Relaxed point defects in RbK3Cu12Se8 (R-3m)

Each is one defect in a periodic cell, named by the atoms that it adds and removes. Nearby atoms may have rearranged, and its site needn't be the most stable one. Unless it was free, the lattice is the bulk crystal's, which may come from another functional.

One Se vacancy (Cu24K6Rb2Se15), relaxed in r2SCAN:
47
Lattice="-9.8324 0 0 -4.9162 -8.5151 0 -4.9162 -2.8384 13.9273" pbc="T T T"
Cu -4.934 -4.308 0.107
Cu -6.199 -2.117 0.109
Cu -3.661 -2.113 0.121
Se -9.827 -5.668 1.685
Se -4.908 -5.556 2.004
Se -7.267 -1.467 2.002
Se -2.55 -1.47 1.99
Cu -6.223 -3.59 2.416
Cu -3.599 -3.589 2.417
Cu -4.909 -1.319 2.413
K -12.284 -7.09 3.508
K -7.346 -7.096 3.524
K -9.823 -2.794 3.538
Cu -4.911 -4.343 4.6
Cu -6.222 -2.076 4.6
Cu -3.598 -2.072 4.606
Se -9.827 -8.63 5.008
Se -12.388 -4.189 5.001
Se -7.271 -4.195 4.989
Cu -9.838 -9.889 6.894
Cu -13.482 -3.57 6.887
Cu -6.184 -3.572 6.876
Cu -14.8 -9.888 7.032
Cu -15.963 -7.878 7.021
Cu -13.632 -7.874 7.019
Rb -9.828 -5.669 6.975
Se -4.927 -2.846 8.68
Se -12.394 -7.157 8.837
Se -7.277 -7.151 8.89
Se -9.832 -2.723 8.906
Cu -16.055 -9.266 9.31
Cu -13.428 -9.27 9.289
Cu -14.744 -6.996 9.277
K -9.843 -8.485 10.433
K -12.273 -4.283 10.433
K -7.395 -4.268 10.432
Cu -14.739 -10.024 11.474
Cu -16.049 -7.753 11.471
Cu -13.427 -7.753 11.462
Se -17.093 -9.867 11.922
Se -12.395 -9.864 11.919
Se -14.74 -5.805 11.911
Se -9.832 -5.674 12.25
Cu -15.994 -9.235 13.796
Cu -13.468 -9.232 13.812
Cu -14.727 -7.045 13.81
Rb -4.915 -2.837 13.867

One Se vacancy (Cu24K6Rb2Se15, charge -2), loosely relaxed in r2SCAN:
47
Lattice="-9.8324 0 0 -4.9162 -8.5151 0 -4.9162 -2.8384 13.9273" pbc="T T T"
Cu -4.938 -4.32 0.202
Cu -6.201 -2.145 0.19
Cu -3.661 -2.135 0.194
Se -9.829 -5.648 1.662
Se -4.922 -5.698 1.985
Se -7.38 -1.419 1.962
Se -2.449 -1.398 1.95
Cu -6.149 -3.556 2.516
Cu -3.682 -3.545 2.492
Cu -4.913 -1.421 2.47
K -12.275 -7.084 3.51
K -7.365 -7.096 3.533
K -9.829 -2.785 3.546
Cu -4.892 -4.254 4.549
Cu -6.135 -2.096 4.542
Cu -3.668 -2.096 4.532
Se -7.357 -4.242 5.027
Se -9.818 -8.507 5.09
Se -12.287 -4.223 5.073
Cu -6.167 -3.562 6.814
Cu -9.825 -9.891 6.867
Cu -13.472 -3.552 6.865
Cu -14.785 -9.9 7.046
Cu -15.951 -7.893 7.047
Cu -13.617 -7.889 7.043
Rb -9.817 -5.659 6.999
Se -4.937 -2.854 8.665
Se -12.378 -7.142 8.851
Se -7.299 -7.145 8.889
Se -9.84 -2.762 8.901
Cu -16.043 -9.267 9.331
Cu -13.466 -9.267 9.323
Cu -14.752 -7.038 9.299
K -9.836 -8.487 10.439
K -12.262 -4.276 10.448
K -7.401 -4.27 10.453
Cu -16.042 -7.756 11.439
Cu -13.474 -7.762 11.434
Cu -14.748 -9.999 11.467
Se -17.118 -9.879 11.925
Se -12.384 -9.866 11.925
Se -14.746 -5.762 11.908
Se -9.835 -5.699 12.312
Cu -15.989 -9.222 13.771
Cu -13.455 -9.226 13.812
Cu -14.721 -7.036 13.777
Rb -4.914 -2.829 13.882

One Se vacancy (Cu24K6Rb2Se15, charge -1, atomic moments summing to 0.6 μB), relaxed in r2SCAN:
47
Lattice="-9.8324 0 0 -4.9162 -8.5151 0 -4.9162 -2.8384 13.9273" pbc="T T T"
Cu -4.936 -4.304 0.172
Cu -6.198 -2.12 0.171
Cu -3.665 -2.115 0.17
Se -9.819 -5.65 1.649
Se -4.907 -5.624 1.999
Se -7.326 -1.426 1.995
Se -2.488 -1.426 1.97
Cu -6.163 -3.555 2.483
Cu -3.652 -3.547 2.475
Cu -4.902 -1.384 2.462
K -12.264 -7.066 3.5
K -7.358 -7.083 3.521
K -9.827 -2.785 3.537
Cu -4.889 -4.277 4.578
Cu -6.143 -2.095 4.569
Cu -3.625 -2.084 4.576
Se -7.314 -4.213 5.018
Se -9.814 -8.555 5.062
Se -12.316 -4.203 5.056
Cu -9.838 -9.886 6.884
Cu -6.174 -3.569 6.855
Cu -13.474 -3.545 6.879
Cu -14.827 -9.938 7.015
Cu -15.987 -7.931 7.015
Cu -13.652 -7.928 7.006
Rb -9.821 -5.658 6.98
Se -4.934 -2.843 8.681
Se -12.406 -7.172 8.814
Se -7.283 -7.163 8.887
Se -9.841 -2.742 8.914
Cu -14.753 -7.013 9.237
Cu -16.065 -9.286 9.307
Cu -13.435 -9.296 9.269
K -9.85 -8.474 10.434
K -12.271 -4.289 10.435
K -7.401 -4.271 10.44
Cu -16.054 -7.751 11.443
Cu -13.443 -7.758 11.415
Cu -14.743 -10.026 11.466
Se -17.1 -9.866 11.905
Se -12.396 -9.861 11.892
Se -14.742 -5.799 11.878
Se -9.84 -5.679 12.292
Cu -15.99 -9.221 13.769
Cu -13.46 -9.224 13.784
Cu -14.722 -7.031 13.776
Rb -9.83 -11.341 13.887

One Se vacancy (Cu24K6Rb2Se15, charge +1, atomic moments summing to 0.7 μB), relaxed in r2SCAN:
47
Lattice="-9.8324 0 0 -4.9162 -8.5151 0 -4.9162 -2.8384 13.9273" pbc="T T T"
Cu -4.935 -4.31 0.142
Cu -3.66 -2.115 0.138
Cu -6.199 -2.123 0.16
Se -9.817 -5.665 1.616
Se -4.897 -5.558 2.037
Se -7.262 -1.456 2.05
Se -2.54 -1.469 1.996
Cu -6.223 -3.592 2.428
Cu -3.591 -3.586 2.421
Cu -4.898 -1.322 2.422
K -7.405 -7.06 3.435
K -12.203 -7.042 3.444
K -9.819 -2.877 3.45
Cu -4.899 -4.34 4.599
Cu -6.222 -2.066 4.603
Cu -3.59 -2.07 4.609
Se -9.807 -8.627 5.021
Se -12.37 -4.178 5.007
Se -7.262 -4.193 4.989
Cu -9.823 -9.882 6.911
Cu -13.473 -3.561 6.888
Cu -6.175 -3.569 6.872
Rb -9.824 -5.668 6.971
Cu -14.83 -9.908 7.098
Cu -15.999 -7.886 7.113
Cu -13.653 -7.877 7.076
Se -4.924 -2.851 8.684
Se -12.401 -7.151 8.854
Se -7.299 -7.14 8.952
Se -9.838 -2.732 8.955
Cu -16.104 -9.284 9.318
Cu -13.414 -9.283 9.274
Cu -14.759 -6.973 9.286
K -9.851 -8.478 10.444
K -12.272 -4.294 10.442
K -7.395 -4.272 10.451
Cu -13.419 -7.75 11.447
Cu -14.741 -10.045 11.463
Cu -16.08 -7.746 11.477
Se -17.091 -9.872 11.866
Se -12.4 -9.865 11.854
Se -14.745 -5.812 11.851
Se -9.848 -5.674 12.282
Cu -15.983 -9.241 13.743
Cu -13.444 -9.223 13.758
Cu -14.727 -7.031 13.759
Rb -4.907 -2.838 13.871
